Relaxed structures: F-43m AlP(110) on Fm-3m BaF2(111)

4 cells of AlP(110) on 5 of BaF2(111), with [1-10] along [1-21]; the film is strained by −0.4% and −2.4% in the plane and +0.7% along its normal. The learned potential PET-MAD placed the film on the substrate, for up to three pairs of terminations. DFT then relaxed up to 6 Å on each side of the interface, with the rest of the substrate held and the rest of the film rigid, and the same atoms of each slab alone.

The interface (40 Al, 30 Ba, 60 F and 40 P atoms), relaxed in r2SCAN+rVV10:
170
Lattice="0 7.5386 0 -10.881 -3.7693 0 0 0 53.76" pbc="T T F"
F -8.704 -0.002 7.274
F -4.352 -0.002 7.274
F -6.528 3.768 7.274
F -2.176 3.768 7.274
F 0 7.537 7.274
Ba -8.708 -2.518 8.1
Ba -6.532 1.251 8.1
Ba -2.179 1.251 8.1
Ba -4.355 5.02 8.1
Ba -0.003 5.02 8.1
F -6.529 -1.26 9.007
F -8.706 2.509 9.007
F -4.353 2.509 9.007
F -0.001 2.509 9.007
F -2.177 6.278 9.007
F -8.704 -2.511 10.744
F -6.528 1.258 10.744
F -2.175 1.258 10.744
F -4.352 5.028 10.744
F 0.001 5.027 10.744
Ba -6.533 -1.257 11.653
Ba -8.709 2.512 11.653
Ba -4.357 2.512 11.653
Ba -0.004 2.512 11.653
Ba -2.181 6.282 11.653
F -8.705 0 12.554
F -4.352 0 12.554
F 0 0 12.554
F -6.529 3.769 12.554
F -2.176 3.769 12.554
F -6.529 -1.256 14.331
F -8.705 2.513 14.331
F -4.352 2.513 14.331
F 0 2.513 14.331
F -2.176 6.282 14.331
Ba -8.705 0 15.22
Ba -4.352 0 15.22
Ba 0 0 15.22
Ba -6.529 3.769 15.22
Ba -2.176 3.769 15.22
F -8.705 -2.513 16.108
F -6.529 1.256 16.108
F -2.176 1.256 16.108
F -4.352 5.026 16.108
F 0 5.026 16.108
F -8.705 0 17.885
F -4.352 0 17.885
F 0 0 17.885
F -6.529 3.769 17.885
F -2.176 3.769 17.885
Ba -8.705 -2.513 18.773
Ba -6.529 1.256 18.773
Ba -2.176 1.256 18.773
Ba -4.352 5.026 18.773
Ba 0 5.026 18.773
F -6.529 -1.256 19.662
F -8.705 2.513 19.662
F -4.352 2.513 19.662
F 0 2.513 19.662
F -2.176 6.282 19.662
F -8.705 -2.513 21.439
F -6.529 1.256 21.439
F -2.176 1.256 21.439
F -4.352 5.026 21.439
F 0 5.026 21.439
Ba -10.854 -1.283 22.277
Ba -8.718 2.485 22.315
Ba -4.335 2.546 22.331
Ba -6.504 -1.26 22.405
Ba -2.215 6.299 22.372
F -2.097 3.765 23.086
F -4.376 0.051 23.231
F -6.58 3.724 23.173
F -8.743 0.012 23.275
F -10.815 3.763 23.313
F -4.298 5.032 24.665
F -0.091 2.5 24.916
F -4.135 2.257 25.012
F -6.85 -1.205 25.136
F -8.618 2.49 25.088
F -1.92 6.422 25.073
Ba -6.263 3.747 25.744
Ba -2.214 3.875 25.677
Ba -4.349 -0.198 25.924
Ba -8.964 0.034 25.979
Ba -10.709 3.815 25.984
F -0.063 5.259 27.273
F -5.539 1.739 27.361
F -10.751 -1.637 27.529
F -5.316 5.464 27.517
P -2.181 -0.066 28.54
P -7.823 3.679 28.587
P -7.68 -0.143 28.772
P -2.409 3.666 28.752
Al -6.434 1.797 28.908
Al -0.968 5.477 28.875
Al -6.373 -2.042 28.958
Al -0.928 1.897 28.956
Al -3.478 -0.088 30.586
Al -8.962 -0.112 30.72
P -10.364 1.771 30.693
P -4.922 1.775 30.706
Al -8.975 3.665 30.653
P -10.358 -1.987 30.773
Al -3.555 3.668 30.765
P -4.899 5.572 30.76
P -2.226 -0.108 32.622
P -7.646 3.663 32.633
Al -6.259 -1.977 32.684
P -7.649 -0.096 32.68
Al -6.247 1.775 32.668
Al -0.826 1.767 32.695
P -2.193 3.665 32.685
Al -0.81 5.559 32.662
P -10.358 -1.988 34.617
Al -8.973 -0.104 34.617
Al -3.533 -0.104 34.617
P -10.358 1.782 34.617
P -4.918 1.782 34.617
Al -8.973 3.666 34.617
Al -3.533 3.666 34.617
P -4.918 5.551 34.617
Al -6.253 -1.988 36.563
P -7.638 -0.103 36.563
P -2.198 -0.103 36.563
Al -6.253 1.781 36.563
Al -0.812 1.781 36.563
P -7.638 3.666 36.563
P -2.198 3.666 36.563
Al -0.812 5.55 36.563
P -10.358 -1.988 38.508
Al -8.973 -0.104 38.509
Al -3.533 -0.104 38.509
P -10.358 1.782 38.508
P -4.918 1.782 38.508
Al -8.973 3.666 38.509
Al -3.533 3.666 38.509
P -4.918 5.551 38.508
Al -6.253 -1.988 40.454
P -7.638 -0.103 40.454
P -2.198 -0.103 40.454
Al -6.253 1.781 40.454
Al -0.812 1.781 40.454
P -7.638 3.666 40.454
P -2.198 3.666 40.454
Al -0.812 5.55 40.454
P -10.384 -1.986 42.417
Al -8.99 -0.101 42.372
Al -3.549 -0.101 42.372
P -10.384 1.783 42.417
P -4.943 1.783 42.417
Al -8.99 3.668 42.372
Al -3.549 3.668 42.372
P -4.943 5.553 42.417
P -7.641 -0.104 44.32
P -2.2 -0.104 44.32
P -7.641 3.665 44.32
P -2.2 3.665 44.32
Al -6.25 -1.989 44.423
Al -6.25 1.78 44.423
Al -0.81 1.78 44.423
Al -0.81 5.55 44.423
Al -9.389 -0.103 45.845
Al -3.949 -0.103 45.845
Al -9.389 3.667 45.845
Al -3.949 3.667 45.845
P -10.519 -1.989 46.473
P -10.519 1.78 46.473
P -5.078 1.78 46.473
P -5.078 5.55 46.473

The strained slab of F-43m AlP(110) alone (40 Al and 40 P atoms), relaxed in r2SCAN+rVV10:
80
Lattice="0 7.5386 0 -10.881 -3.7693 0 0 0 32" pbc="T T F"
P -7.742 -0.122 7.04
P -2.301 -0.122 7.04
P -7.742 3.647 7.04
P -2.301 3.647 7.04
Al -6.598 -2.006 7.668
Al -6.598 1.763 7.668
Al -1.158 1.763 7.668
Al -1.158 5.532 7.668
Al -8.906 -0.122 9.094
Al -3.466 -0.122 9.094
Al -8.906 3.647 9.094
Al -3.466 3.647 9.094
P -10.301 -2.007 9.206
P -10.301 1.762 9.206
P -4.86 1.762 9.206
P -4.86 5.532 9.206
P -7.613 -0.122 11.109
P -2.173 -0.122 11.109
P -7.613 3.647 11.109
P -2.173 3.647 11.109
Al -6.212 -2.007 11.156
Al -6.212 1.763 11.156
Al -0.772 1.763 11.156
Al -0.772 5.532 11.156
P -10.304 -2.007 13.082
Al -8.919 -0.123 13.083
Al -3.479 -0.123 13.083
P -10.304 1.762 13.082
P -4.864 1.762 13.082
Al -8.919 3.647 13.083
Al -3.479 3.647 13.083
P -4.864 5.532 13.082
Al -6.199 -2.007 15.028
P -7.584 -0.122 15.028
P -2.144 -0.122 15.028
Al -6.199 1.762 15.028
Al -0.759 1.762 15.028
P -7.584 3.647 15.028
P -2.144 3.647 15.028
Al -0.759 5.531 15.028
P -10.304 -2.007 16.974
Al -8.919 -0.123 16.974
Al -3.479 -0.123 16.974
P -10.304 1.762 16.974
P -4.864 1.762 16.974
Al -8.919 3.647 16.974
Al -3.479 3.647 16.974
P -4.864 5.532 16.974
Al -6.199 -2.007 18.92
P -7.584 -0.122 18.92
P -2.144 -0.122 18.92
Al -6.199 1.762 18.92
Al -0.759 1.762 18.92
P -7.584 3.647 18.92
P -2.144 3.647 18.92
Al -0.759 5.531 18.92
Al -8.936 -0.12 20.838
Al -3.495 -0.12 20.838
Al -8.936 3.649 20.838
Al -3.495 3.649 20.838
P -10.33 -2.005 20.883
P -10.33 1.764 20.883
P -4.889 1.764 20.883
P -4.889 5.533 20.883
P -7.587 -0.123 22.786
P -2.146 -0.123 22.786
P -7.587 3.646 22.786
P -2.146 3.646 22.786
Al -6.197 -2.008 22.889
Al -6.197 1.761 22.889
Al -0.756 1.761 22.889
Al -0.756 5.53 22.889
Al -9.335 -0.122 24.311
Al -3.895 -0.122 24.311
Al -9.335 3.648 24.311
Al -3.895 3.648 24.311
P -10.465 -2.008 24.939
P -10.465 1.761 24.939
P -5.024 1.761 24.939
P -5.024 5.531 24.939
